Relaxed point defects in Ga3VO7 (R3m)

Each is one defect in a periodic cell, named by the atoms that it adds and removes. Nearby atoms may have rearranged, and its site needn't be the most stable one. Unless it was free, the lattice is the bulk crystal's, which may come from another functional.

One Ga vacancy (Ga17O42V6, charge -3), loosely relaxed in r2SCAN:
65
Lattice="0 9.3225 2.3137 -8.0735 4.6612 -2.3137 0 -4.6612 9.2547" pbc="T T T"
O -5.556 2.944 -1.051
V -4.095 2.354 -0.461
Ga -5.382 6.052 0.05
O -4.365 4.657 0.664
O -5.449 7.866 0.831
O -1.44 0.868 0.909
O -7.98 3.196 1.098
O -0.301 3.245 1.142
O -6.895 5.757 1.179
O -8.042 9.315 1.238
O -4.012 2.17 1.344
O -4.163 10.045 1.447
O -1.675 5.627 1.529
V -0.27 4.837 1.739
Ga -4.059 3.981 2.316
Ga -6.551 8.438 2.263
Ga -1.475 8.502 2.283
Ga -8.056 11.074 2.252
Ga -5.569 1.316 2.383
Ga -2.511 1.405 2.37
O -0.021 7.5 3.002
O -4.02 0.376 3.058
O -2.487 3.204 3.12
O -6.572 10.193 3.128
O -5.546 3.072 3.172
O -2.795 7.811 3.411
O -7.854 4.554 3.487
O -4.17 5.427 3.491
O -5.506 7.804 3.693
O -1.525 0.78 3.829
V -0.004 0.072 4.071
V -4.094 6.992 4.078
Ga -1.504 3.799 4.632
Ga -8.066 6.355 4.591
Ga -3.988 -0.592 4.675
Ga -6.482 3.722 4.688
O -1.646 5.65 5.207
O -2.415 -1.466 5.309
O -6.435 5.542 5.338
O -8.032 2.811 5.361
O -0.002 2.856 5.36
O -4.026 0.798 5.908
O -4.04 6.936 5.876
O -8.007 7.658 5.938
O -2.651 3.295 6.017
O -6.646 9.925 6.041
O -5.361 3.157 6.079
V -3.943 2.346 6.571
Ga -1.482 -0.9 6.899
Ga -2.551 6.076 6.869
Ga -8.005 1.792 7.006
Ga -5.579 6.105 6.966
O -1.55 0.859 7.344
O -6.423 0.95 7.733
O -5.524 7.884 7.732
O -4.043 5.228 7.769
O -1.132 5.505 7.866
O -2.704 -1.708 8.081
O -6.967 5.622 8.069
O -3.974 2.356 8.312
O -7.939 9.415 8.268
V -0.079 4.573 8.774
Ga -6.536 8.493 9.245
Ga -3.872 4.08 9.322
O -2.1 3.895 9.822

One Ga vacancy (Ga17O42V6, charge -2, atomic moments summing to 0.8 μB), loosely relaxed in r2SCAN:
65
Lattice="0 9.3225 2.3137 -8.0735 4.6612 -2.3137 0 -4.6612 9.2547" pbc="T T T"
O -5.526 3.11 -0.94
V -4.076 2.384 -0.465
Ga -5.418 6.113 0.022
O -4.302 4.765 0.718
O -5.47 7.897 0.819
O -1.472 0.871 0.873
O -7.983 3.162 1.124
O -0.279 3.233 1.144
O -6.816 5.693 1.224
O -8.064 9.308 1.238
O -4.008 2.196 1.329
O -4.185 10.129 1.322
O -1.656 5.619 1.462
V -0.256 4.821 1.738
V -8.056 4.709 1.76
Ga -6.56 8.437 2.261
Ga -1.48 8.482 2.299
Ga -8.058 11.059 2.256
Ga -5.571 1.311 2.365
Ga -2.504 1.401 2.359
Ga -4.058 3.968 2.37
O -0.008 7.487 3.005
O -4.017 0.401 3.061
O -5.571 3.075 3.145
O -2.48 3.197 3.116
O -6.544 10.194 3.095
O -2.795 7.795 3.429
O -7.877 4.555 3.499
O -4.159 5.402 3.539
O -5.514 7.784 3.686
O -1.476 0.783 3.786
V -4.098 6.984 4.09
Ga -1.506 3.795 4.632
Ga -8.028 6.371 4.582
Ga -3.995 -0.592 4.671
Ga -6.495 3.715 4.677
O -1.637 5.64 5.227
O -2.418 -1.471 5.315
O -8.046 2.804 5.348
O -6.445 5.531 5.348
O 0 2.851 5.362
O -3.981 0.776 5.927
O -4.048 6.958 5.885
O -5.382 3.107 6.043
O -2.658 3.275 6.004
O -8.044 7.625 5.969
O -6.658 9.896 5.999
V -3.955 2.34 6.552
Ga -1.477 -0.925 6.881
Ga -2.551 6.076 6.864
Ga -8.026 1.786 6.989
Ga -5.578 6.101 6.971
O -1.553 0.872 7.315
O -6.446 0.965 7.732
O -4.043 5.2 7.727
O -5.521 7.876 7.759
O -1.181 5.484 7.927
O -2.688 -1.606 8.138
O -6.932 5.593 8.102
O -3.993 2.353 8.303
O -7.948 9.4 8.265
V -0.076 4.559 8.775
Ga -3.89 4.078 9.29
Ga -6.537 8.495 9.256
O -2.147 3.855 9.856

One interstitial O atom (Ga18O43V6, charge -2), loosely relaxed in r2SCAN:
67
Lattice="0 9.3225 2.3137 -8.0735 4.6612 -2.3137 0 -4.6612 9.2547" pbc="T T T"
O -5.377 3.363 -1.004
V -4.108 2.398 -0.483
Ga -5.52 6.101 0.002
O -1.637 0.916 0.737
O -5.762 7.896 0.723
O -3.984 5.225 0.757
O -8.02 12.152 0.78
O -2.725 7.929 1.027
O -6.74 5.348 1.189
O -4.09 2.34 1.307
O -4.326 10.172 1.254
O -0.095 2.983 1.372
O -1.407 5.367 1.352
V -0.012 4.581 1.849
Ga -2.584 1.418 2.304
Ga -4.019 4.106 2.289
Ga -1.482 8.46 2.336
Ga -6.621 8.414 2.434
Ga -5.682 1.461 2.469
O -4.116 0.462 3.039
O -2.487 3.181 3.074
O -5.608 3.318 3.08
O -6.509 10.259 3.119
O -5.139 7.762 3.348
O -1.485 0.672 3.606
O -0.015 4.669 3.648
O -3.843 5.378 3.645
O -0.058 -1.642 3.723
O -2.429 7.769 3.832
O -6.688 1.06 4.003
V -0.046 -0.01 4.15
V -3.888 6.985 4.122
Ga -1.532 3.741 4.618
Ga -6.598 3.815 4.641
Ga -0.026 6.42 4.668
O -7.244 8.419 4.882
O -0.066 2.629 5.224
O -2.521 -1.46 5.416
O -1.583 5.525 5.408
O -6.529 5.634 5.358
O -0.022 -0.031 5.918
O -4.102 0.779 5.88
O -5.378 3.247 5.947
O -4.062 6.968 5.914
O -2.661 3.133 5.966
V -7.962 9.144 6.264
V -4.056 2.352 6.465
Ga -5.575 6.095 6.933
Ga -4.072 8.723 6.939
Ga -1.546 -0.85 6.951
Ga -2.508 6.069 6.996
Ga -0.053 1.947 7.134
O -1.697 0.914 7.588
O -6.463 1.001 7.631
O -4.052 5.181 7.734
O -5.668 7.889 7.66
O -0.03 -1.69 7.794
O -2.648 -1.647 8.238
O -6.718 5.345 8.191
O -1.306 5.346 8.209
O -4.016 2.389 8.256
O -0.554 2.715 8.864
Ga -0.034 -2.931 9.211
Ga -6.589 8.515 9.222
Ga -2.306 1.672 9.266
Ga -4.171 4.095 9.326
O -0.027 4.65 10.552

One interstitial O atom (Ga18O43V6, charge -1, atomic moments summing to 0.9 μB), loosely relaxed in r2SCAN:
67
Lattice="0 9.3225 2.3137 -8.0735 4.6612 -2.3137 0 -4.6612 9.2547" pbc="T T T"
O -5.382 3.311 -0.981
V -4.093 2.361 -0.486
Ga -5.548 6.094 -0.013
O -1.632 0.913 0.735
O -4.006 5.201 0.746
O -5.732 7.887 0.696
O -8.034 12.16 0.794
O -2.647 7.914 0.943
O -6.729 5.366 1.217
O -4.085 2.331 1.306
O -1.383 5.455 1.325
O -4.306 10.117 1.289
O -0.101 3.032 1.356
V -0.015 4.63 1.836
Ga -2.568 1.425 2.312
Ga -4.021 4.105 2.3
Ga -6.601 8.404 2.349
Ga -5.627 1.484 2.41
Ga -1.501 8.443 2.356
O -4.1 0.48 3.053
O -2.476 3.199 3.062
O -5.607 3.324 3.065
O -6.542 10.198 3.148
O -5.2 7.762 3.385
O -1.452 0.684 3.597
O -0.022 4.679 3.633
O -3.877 5.384 3.647
O -0.028 -1.645 3.73
O -2.479 7.768 3.81
O -6.715 1.09 3.88
V -3.931 6.986 4.132
V -0.032 -0.014 4.152
Ga -1.528 3.749 4.618
Ga -6.584 3.815 4.636
Ga -0.029 6.41 4.683
O -7.266 8.328 5.061
O -0.039 2.673 5.233
O -2.504 -1.438 5.4
O -1.584 5.526 5.424
O -6.527 5.611 5.375
O -0.021 0.004 5.932
O -4.111 0.761 5.903
O -5.372 3.223 5.928
O -4.07 6.979 5.924
O -2.636 3.096 5.958
V -8.002 9.275 6.39
V -4.048 2.343 6.451
Ga -1.538 -0.87 6.949
Ga -5.572 6.108 6.937
Ga -4.069 8.728 6.943
Ga -2.513 6.091 6.99
Ga -0.048 1.864 7.051
O -1.674 0.894 7.634
O -6.496 0.976 7.641
O -4.042 5.178 7.723
O -5.661 7.898 7.683
O -0.017 -1.723 7.77
O -2.645 -1.668 8.227
O -4.034 2.365 8.245
O -6.698 5.378 8.222
O -1.332 5.436 8.276
O -0.507 2.814 8.744
Ga -0.044 -2.906 9.24
Ga -2.45 1.565 9.258
Ga -4.139 4.091 9.3
Ga -6.577 8.489 9.251
O -0.027 4.645 10.562

One interstitial O atom (Ga18O43V6, charge -3, atomic moments summing to 0.9 μB), loosely relaxed in r2SCAN:
67
Lattice="0 9.3225 2.3137 -8.0735 4.6612 -2.3137 0 -4.6612 9.2547" pbc="T T T"
O -5.388 3.346 -1.005
V -4.11 2.395 -0.481
Ga -5.513 6.113 0.023
O -5.76 7.901 0.733
O -1.643 0.93 0.75
O -3.994 5.222 0.757
O -8.021 12.152 0.778
O -2.719 7.941 1.035
O -6.738 5.346 1.196
O -4.08 2.34 1.3
O -1.428 5.344 1.338
O -4.314 10.162 1.263
O -0.088 2.974 1.394
V -0.026 4.581 1.852
Ga -2.589 1.424 2.31
Ga -4.028 4.111 2.279
Ga -1.478 8.481 2.336
Ga -5.717 1.434 2.483
Ga -6.634 8.42 2.499
O -4.103 0.461 3.03
O -2.489 3.189 3.07
O -5.594 3.331 3.059
O -6.504 10.281 3.087
O -5.101 7.764 3.318
O -1.48 0.684 3.607
O -0.027 4.682 3.642
O -3.835 5.379 3.643
O -0.07 -1.639 3.707
O -2.414 7.769 3.833
O -6.663 1.119 4.006
V -0.047 -0.01 4.148
V -3.872 6.984 4.121
Ga -1.531 3.74 4.611
Ga -6.597 3.753 4.627
Ga -0.032 6.422 4.66
Ga -8.07 6.658 4.834
O -7.168 8.364 4.884
O -0.074 2.62 5.172
O -2.533 -1.443 5.398
O -1.593 5.527 5.407
O -6.516 5.577 5.356
O -0.007 -0.068 5.906
O -4.111 0.764 5.892
O -4.078 6.975 5.908
O -2.666 3.127 5.952
O -5.379 3.212 5.954
V -8.009 9.163 6.291
V -4.049 2.337 6.474
Ga -1.549 -0.848 6.94
Ga -5.59 6.088 6.922
Ga -4.1 8.729 6.929
Ga -2.516 6.074 7.007
O -1.695 0.908 7.545
O -6.447 1.009 7.655
O -4.076 5.178 7.726
O -5.666 7.873 7.679
O -0.045 -1.681 7.818
O -2.659 -1.649 8.221
O -6.74 5.353 8.189
O -1.369 5.38 8.249
O -3.991 2.394 8.264
O -0.584 2.677 8.85
Ga -0.022 -2.927 9.223
Ga -2.238 1.711 9.231
Ga -6.59 8.526 9.226
Ga -4.169 4.094 9.33
O -0.02 4.675 10.594

One interstitial Ga atom (Ga19O42V6, charge +3), loosely relaxed in r2SCAN:
67
Lattice="0 9.3225 2.3137 -8.0735 4.6612 -2.3137 0 -4.6612 9.2547" pbc="T T T"
O -7.843 7.756 -1.017
V -4.179 2.228 -0.55
Ga -5.575 6.141 -0.12
O -5.579 7.95 0.552
O -4.18 5.196 0.739
O -1.587 0.932 0.778
O -7.726 3.315 1.098
O -4.206 2.26 1.218
O -6.9 5.946 1.324
O -3.751 10.003 1.328
O -1.531 5.221 1.386
O -5.848 11.829 1.372
V -0.009 4.665 1.826
Ga -6.753 7.769 1.991
Ga -4.136 4.068 2.213
Ga -7.751 11.194 2.199
Ga -2.601 1.347 2.3
Ga -1.632 8.466 2.327
Ga -5.58 1.504 2.454
O -2.58 3.144 2.877
O -4.123 0.453 3.049
O -0.162 7.452 2.972
O -5.642 3.323 3.077
O -5.489 7.44 3.372
O -6.809 10.108 3.521
O -3.616 5.332 3.618
O -1.505 0.647 3.661
O -0.011 4.547 3.655
O -2.836 7.957 3.65
O -6.553 1.048 4.044
V -0.015 0.1 4.139
V -4.075 6.955 4.099
Ga -2.075 4.292 4.215
Ga -4.013 -0.531 4.68
Ga -6.613 3.669 4.688
Ga -7.974 6.276 4.788
O -2.444 -1.449 5.396
O -6.419 5.452 5.432
O -1.425 5.722 5.393
O -0.06 2.804 5.606
O -3.628 0.897 5.801
O -2.644 3.511 5.834
O -7.627 7.926 5.777
O -0.009 -0.045 5.933
O -5.416 2.953 5.926
O -4.081 6.98 5.896
V -3.887 2.444 6.369
Ga -0.267 4.473 6.359
V -7.877 9.398 6.601
Ga -1.606 -0.859 7.01
Ga -5.542 6.127 6.995
Ga -2.576 6.172 6.978
O -0.137 -1.883 7.735
O -6.514 0.754 7.708
O -4.023 5.202 7.742
O -1.482 0.904 7.821
O -5.55 7.957 7.774
O -1.134 5.297 7.912
O -3.1 -1.295 8.097
O -3.942 2.297 8.148
O -6.869 5.681 8.21
Ga -3.96 4.046 9.239
Ga -0.008 -2.929 9.339
Ga -2.557 1.386 9.308
Ga -6.598 8.31 9.308
O -2.411 3.171 9.981
O -0.078 4.637 10.602

One interstitial Ga atom (Ga19O42V6, charge +1), loosely relaxed in r2SCAN:
67
Lattice="0 9.3225 2.3137 -8.0735 4.6612 -2.3137 0 -4.6612 9.2547" pbc="T T T"
O -7.884 7.697 -0.985
V -3.985 2.37 -0.549
V -8.003 9.294 -0.497
Ga -5.568 6.146 0.006
O -1.513 0.919 0.752
O -4.076 5.209 0.781
O -5.557 7.921 0.804
O -4.021 2.33 1.236
O -1.323 5.353 1.233
O -6.797 5.514 1.234
O -3.682 10.137 1.218
O -8.033 3.017 1.319
O -5.501 12.2 1.273
Ga -2.502 1.419 2.28
Ga -5.511 1.492 2.264
Ga -4.01 4.085 2.305
Ga -6.615 8.385 2.339
Ga -1.529 8.456 2.292
Ga -8.05 11.031 2.31
O -4.029 0.477 2.989
O -2.429 3.21 2.978
O -5.595 3.301 3.006
O -0.063 7.477 3.071
O -6.499 10.145 3.108
O -2.937 7.919 3.394
O -1.455 0.685 3.634
O -0.009 4.632 3.604
O -8.035 4.664 3.594
O -3.873 5.359 3.662
O -5.675 7.461 3.669
O -6.446 1.027 3.803
V -0.024 -0.033 4.107
V -4.109 6.956 4.091
Ga -6.603 3.696 4.585
Ga -1.614 3.77 4.578
Ga -7.843 6.403 4.58
O -0.117 2.812 5.341
O -2.437 -1.406 5.368
O -6.444 5.469 5.429
O -1.579 5.547 5.364
O -2.948 3.055 5.763
O -7.923 7.893 5.787
O -3.999 7 5.885
O -4.07 0.557 6
O -5.709 2.952 6.007
V -4.281 2.168 6.394
V -7.8 9.463 6.52
Ga -1.535 -0.793 6.931
Ga -8.005 1.75 6.944
Ga -2.455 6.192 6.934
Ga -4.049 8.731 6.877
Ga -5.513 6.087 6.96
O -0.112 -1.869 7.65
Ga -1.823 3.505 7.562
O -5.67 7.896 7.615
O -6.411 0.855 7.672
O -1.482 1.031 7.662
O -3.967 5.191 7.694
O -4.008 2.348 8.172
O -1.197 5.422 8.172
O -2.791 -1.191 8.255
O -6.611 5.474 8.338
O -8.049 9.299 8.267
Ga -2.533 1.333 9.253
Ga -4.043 4.097 9.284
Ga -6.558 8.378 9.26
O -2.384 3.197 9.905

One interstitial V atom (Ga18O42V7, charge +5), loosely relaxed in r2SCAN:
67
Lattice="0 9.3225 2.3137 -8.0735 4.6612 -2.3137 0 -4.6612 9.2547" pbc="T T T"
O -8.031 7.985 -1.249
O -5.2 3.283 -1.074
V -8.004 9.486 -0.569
V -3.894 2.483 -0.434
Ga -5.437 6.072 0.085
Ga -5.013 9.319 0.219
O -7.926 12.245 0.781
O -1.393 0.938 0.852
O -4.03 5.047 0.884
O -5.69 7.789 0.916
O -6.773 5.121 0.955
O -1.209 5.752 1.13
O -8.048 9.288 1.152
O -3.983 2.313 1.314
O -3.889 10.222 1.327
Ga -5.45 1.334 2.225
Ga -7.996 11.039 2.228
Ga -2.448 1.434 2.368
Ga -4.091 3.996 2.472
Ga -6.654 8.363 2.469
Ga -1.403 8.499 2.458
O -3.941 0.33 2.891
O -6.422 10.214 2.932
O -5.611 3.04 3.108
O -2.507 3.19 3.181
O -2.734 7.567 3.337
O -7.886 4.646 3.536
O -1.389 0.774 3.765
O -4.368 5.317 3.751
O -5.507 7.751 3.81
V -0.022 -0.115 4.093
V -4.076 6.931 4.129
Ga -3.996 -0.562 4.561
Ga -6.466 3.802 4.618
Ga -1.633 3.709 4.733
O -7.958 2.652 5.207
O -1.553 5.526 5.163
O -0.092 2.823 5.403
O -2.489 -1.349 5.465
O -4.171 1.061 5.474
O -6.657 5.613 5.515
O -6.684 9.798 5.683
O -3.91 6.864 5.983
O -0.361 7.523 6.034
O -5.366 3.435 6.117
O -2.64 3.202 6.343
V -8.066 9.389 6.429
V -4.196 2.312 6.528
Ga -2.013 6.576 6.619
Ga -1.369 -0.972 6.904
Ga -0.038 1.743 6.937
Ga -7.944 1.8 6.934
Ga -5.588 6.265 6.855
O -1.563 0.802 7.495
O -6.185 1.115 7.542
O -5.589 7.991 7.621
O -3.883 4.809 7.99
O -1.466 5.442 8.071
O -0.508 3.157 8.215
O -7.974 9.353 8.214
O -3.745 2.158 8.332
V -2.535 3.757 8.284
O -2.42 -1.299 8.522
O -6.335 5.512 8.459
Ga -2.496 0.635 9.103
Ga -6.437 8.546 9.242
O -2.326 3.664 9.935

One interstitial V atom (Ga18O42V7, charge +4, atomic moments summing to 0.9 μB), loosely relaxed in r2SCAN:
67
Lattice="0 9.3225 2.3137 -8.0735 4.6612 -2.3137 0 -4.6612 9.2547" pbc="T T T"
O -5.307 3.287 -0.974
V -8.063 9.478 -0.554
V -3.95 2.494 -0.442
Ga -5.446 6.053 0.052
O -1.432 0.925 0.817
O -7.965 12.223 0.76
O -4.036 5.049 0.887
O -5.696 7.773 0.899
O -0.027 3.327 1.043
O -6.725 5.129 1.042
O -1.258 5.772 1.157
O -3.979 2.302 1.311
O -3.973 10.256 1.275
Ga -5.447 1.334 2.232
Ga -7.985 11.043 2.221
Ga -2.447 1.435 2.355
Ga -1.43 8.486 2.403
Ga -4.087 3.998 2.465
Ga -6.644 8.361 2.452
O -3.938 0.358 2.926
O -6.435 10.208 2.954
O -5.606 3.041 3.111
O -2.497 3.193 3.167
O -2.759 7.589 3.316
O -0.002 4.584 3.492
O -7.867 4.659 3.564
O -1.34 0.814 3.73
O -4.332 5.312 3.756
O -5.517 7.747 3.811
V -0.005 -0.098 4.12
V -4.077 6.934 4.124
Ga -6.474 3.777 4.635
Ga -1.585 3.72 4.706
Ga -8.015 6.414 4.676
O -7.993 2.639 5.212
O -1.531 5.547 5.157
O -2.435 -1.299 5.433
O -0.065 2.815 5.428
O -6.558 5.583 5.549
O -4.077 0.969 5.61
O -6.624 9.792 5.738
O -3.85 6.914 5.949
O -0.324 7.546 6.023
O -5.425 3.291 6.105
O -2.638 3.27 6.278
V -8.053 9.414 6.421
V -4.119 2.333 6.52
Ga -1.987 6.616 6.599
Ga -1.377 -0.942 6.917
Ga -7.963 1.782 6.945
Ga -5.413 6.097 6.943
Ga -4.008 8.746 6.892
O -1.491 0.83 7.535
O -6.303 1.034 7.592
O -5.525 7.891 7.674
O -4.048 4.9 7.842
O -1.439 5.503 8.058
O -0.467 3.183 8.21
O -7.976 9.322 8.192
O -3.796 2.122 8.301
V -2.479 3.854 8.252
O -2.514 -1.247 8.456
O -6.435 5.504 8.513
Ga -2.523 0.702 9.085
Ga -6.452 8.499 9.229
Ga -5.001 4.6 9.385
O -2.37 3.721 9.921

O in place of one Ga atom (Ga17O43V6, charge +3), loosely relaxed in r2SCAN:
66
Lattice="0 9.3225 2.3137 -8.0735 4.6612 -2.3137 0 -4.6612 9.2547" pbc="T T T"
O -5.221 3.016 -1.215
V -3.896 2.242 -0.547
Ga -5.605 6.284 -0.104
O -5.814 8.039 0.615
O -2.531 6.272 0.735
O -1.555 0.994 0.772
O -7.97 12.27 0.89
O -0.14 3.327 1.047
O -4.088 5.48 1.019
O -2.589 7.645 0.962
O -6.423 5.206 1.152
O -4.019 2.378 1.254
O -3.748 9.927 1.259
O -8.001 2.917 1.484
V -7.903 4.573 1.733
V -0.15 4.812 1.763
O -1.781 5.738 1.779
Ga -5.561 1.422 2.285
Ga -6.545 8.468 2.287
Ga -2.49 1.463 2.359
Ga -4.021 4.04 2.408
Ga -8.035 11.078 2.356
Ga -1.414 8.515 2.542
O -8.049 7.542 2.984
O -6.401 10.236 2.951
O -4.023 0.572 3.113
O -5.602 3.182 3.051
O -2.407 3.224 3.07
O -1.19 0.708 3.48
O -7.94 4.67 3.489
O -0.043 4.726 3.507
O -5.38 7.672 3.483
O -2.622 7.769 3.692
O -3.99 5.278 3.804
V -4.022 6.94 4.12
Ga -8.057 6.398 4.479
Ga -3.96 -0.575 4.623
Ga -6.511 3.74 4.618
Ga -1.521 3.804 4.631
O -8.049 2.804 5.246
O -2.415 -1.536 5.325
O -6.508 5.519 5.338
O -1.557 5.571 5.367
O -5.302 2.84 5.735
O -6.923 10.034 5.687
O -4.089 7.059 5.889
O -2.617 3.18 5.999
O -8.039 7.517 6.004
O -3.746 0.58 6.118
V -3.921 2.264 6.491
Ga -1.492 -0.914 6.836
Ga -2.563 6.03 6.921
Ga -5.667 6.266 6.86
O -1.665 0.934 7.3
O -6.527 0.994 7.609
O -4.23 5.273 7.608
O -5.662 8.074 7.602
O -6.991 5.75 8.133
O -4.166 2.497 8.215
O -1.612 5.057 8.23
O -2.531 -1.557 8.275
V -0.092 4.508 8.711
Ga -4.264 4.192 9.109
Ga -0.042 -2.865 9.15
Ga -6.505 8.502 9.267
O -0.094 4.618 10.523

O in place of one Ga atom (Ga17O43V6, charge -1), loosely relaxed in r2SCAN:
66
Lattice="0 9.3225 2.3137 -8.0735 4.6612 -2.3137 0 -4.6612 9.2547" pbc="T T T"
O -5.403 2.973 -1.182
V -3.984 2.457 -0.461
Ga -5.548 6.038 0.07
O -5.594 7.951 0.744
O -4.491 4.739 0.766
O -8.042 12.188 0.766
O -1.476 0.887 0.853
O -0.146 3.247 1.143
O -7.086 5.893 1.112
O -7.699 3.152 1.169
O -4.006 2.218 1.327
O -3.791 10.173 1.333
O -1.527 5.649 1.53
V -8.072 4.689 1.742
V -0.144 4.818 1.777
Ga -5.543 1.383 2.313
Ga -6.603 8.401 2.279
Ga -7.988 11.07 2.311
Ga -2.514 1.378 2.37
Ga -4.041 3.98 2.356
Ga -1.448 8.461 2.388
O -4.074 0.383 3.01
O -6.441 10.157 3.036
O -2.425 3.154 3.093
O -5.475 3.071 3.245
O -7.814 4.575 3.466
O -2.781 7.818 3.453
O 0 4.668 3.587
O -3.932 5.328 3.643
O -5.514 7.572 3.562
O -1.596 0.491 3.739
V -4.06 6.935 4.084
Ga -3.969 -0.603 4.61
Ga -1.508 3.842 4.601
Ga -8.068 6.365 4.557
Ga -6.485 3.701 4.7
O -8.056 2.796 5.327
O -1.539 5.666 5.342
O -2.465 -1.525 5.406
O -0.046 2.891 5.391
O -6.476 5.509 5.367
O -3.98 0.793 5.837
O -6.809 10.083 5.839
O -2.718 3.326 5.927
O -4.029 6.967 5.875
O -8.002 7.623 5.958
O -5.362 3.062 6.134
V -3.899 2.308 6.519
Ga -1.49 -0.853 6.903
Ga -2.556 6.074 6.9
Ga -5.643 6.185 6.918
Ga -8.049 1.8 6.973
O -1.61 0.938 7.192
O -5.612 7.993 7.609
O -6.451 0.93 7.662
O -4.141 5.236 7.678
O -1.456 5.265 8.147
O -6.813 5.647 8.234
O -2.611 -1.399 8.308
O -3.942 2.367 8.402
V -0.048 4.566 8.722
Ga -6.54 8.477 9.209
Ga -4.213 4.302 9.272
O -2.742 2.105 9.38
O -2.494 3.43 9.859
O -0.046 4.651 10.534

O in place of one Ga atom (Ga17O43V6, charge -3), loosely relaxed in r2SCAN:
66
Lattice="0 9.3225 2.3137 -8.0735 4.6612 -2.3137 0 -4.6612 9.2547" pbc="T T T"
O -7.986 7.842 -1.043
V -4.066 2.407 -0.449
Ga -5.463 6.094 0.065
O -1.485 0.955 0.833
O -4.522 4.721 0.783
O -5.465 7.933 0.85
O -7.622 3.141 1.248
O -7.03 5.87 1.18
O -8.033 9.371 1.281
O -5.592 12.159 1.273
O -3.974 2.246 1.363
O -3.91 10.139 1.392
O -1.822 5.188 1.564
V -8.044 4.686 1.777
V -0.262 4.754 1.791
Ga -3.907 4.043 2.34
Ga -6.57 8.429 2.285
Ga -1.542 8.529 2.342
Ga -7.976 11.095 2.332
Ga -2.54 1.339 2.369
Ga -5.542 1.457 2.392
O -4.11 0.332 2.985
O -0.096 7.56 3.121
O -6.465 10.141 3.149
O -2.425 3.074 3.212
O -5.451 3.184 3.248
O -2.889 7.926 3.51
O -1.55 0.383 3.622
O -7.937 4.646 3.555
O -3.832 5.378 3.644
O -5.629 7.477 3.624
V -4.1 6.955 4.132
Ga -7.812 6.448 4.58
Ga -4.007 -0.601 4.659
Ga -1.56 3.849 4.713
Ga -6.474 3.68 4.75
O -2.467 -1.507 5.377
O -0.069 2.89 5.388
O -6.356 5.499 5.391
O -1.524 5.696 5.364
O -4.281 0.973 5.571
O -7.701 7.825 5.85
O -4.046 6.928 5.919
O -2.836 3.519 6.031
O -6.786 10.299 6.003
O -5.49 3.137 6.241
V -3.98 2.34 6.544
O -2.26 0.961 6.728
Ga -1.522 -0.832 6.907
Ga -2.602 6.045 6.935
Ga -7.978 1.788 7.006
Ga -5.636 6.08 7.072
O -0.036 -1.807 7.705
O -6.456 0.864 7.762
O -1.211 1.039 7.819
O -5.542 7.891 7.758
O -4.125 5.23 7.861
O -7.187 5.823 8.047
O -1.373 5.369 8.121
O -2.764 -1.395 8.188
O -4.049 2.307 8.298
O -7.964 9.39 8.262
V -0.004 4.664 8.779
Ga -6.579 8.439 9.283
Ga -3.854 4.02 9.353
O -2.192 3.539 9.95

O in place of one Ga atom (Ga17O43V6, charge -5), loosely relaxed in r2SCAN:
66
Lattice="0 9.3225 2.3137 -8.0735 4.6612 -2.3137 0 -4.6612 9.2547" pbc="T T T"
O -8.051 7.897 -1.194
V -4.112 2.381 -0.452
Ga -5.266 6.113 0.153
O -5.667 8.104 0.568
O -4.444 4.503 0.65
O -1.427 0.996 0.819
O -7.682 3.242 1.009
O -8.057 9.348 1.216
O -5.623 12.086 1.215
O -4.021 2.134 1.344
O -1.585 5.441 1.366
O -6.725 5.871 1.369
O -4.009 10.059 1.48
V -7.932 4.744 1.713
V -0.123 4.82 1.699
O -3.917 6.884 1.777
Ga -6.558 8.398 2.229
Ga -8.006 11.086 2.224
Ga -2.519 1.346 2.324
Ga -5.602 1.313 2.381
Ga -4.029 3.976 2.361
Ga -1.515 8.565 2.353
O -2.411 3.139 3.05
O -0.047 7.509 2.971
O -4.051 0.493 3.139
O -6.553 10.159 3.111
O -5.559 3.069 3.166
O -7.879 4.514 3.432
V -3.998 6.944 3.438
O -1.39 0.679 3.65
O -5.55 7.712 3.649
O -2.636 8.01 3.742
O -3.964 5.214 3.753
Ga -1.54 3.843 4.582
Ga -8.043 6.374 4.552
Ga -6.508 3.686 4.671
O -1.545 5.659 5.233
O -2.372 -1.471 5.266
O -0.068 2.875 5.338
O -6.504 5.472 5.326
O -4.083 6.965 5.828
O -3.951 0.725 5.915
O -2.78 3.294 5.885
O -7.984 7.661 5.919
O -6.8 10.013 5.982
O -5.481 2.961 6.071
V -3.975 2.284 6.538
Ga -2.639 6.107 6.748
Ga -1.514 -0.868 6.852
Ga -5.527 6.159 6.857
Ga -3.989 8.644 6.899
Ga -7.898 1.779 6.974
O -1.543 0.9 7.269
O -0.024 -1.853 7.633
O -4.064 5.203 7.748
O -5.532 7.933 7.724
O -6.392 0.872 7.831
O -1.309 5.375 7.837
O -2.806 -1.553 8.036
O -6.931 5.761 8.013
O -3.946 2.356 8.296
O -7.898 9.437 8.261
V -0.183 4.564 8.769
Ga -6.53 8.474 9.246
Ga -3.878 4.088 9.329
O -2.051 3.91 9.845
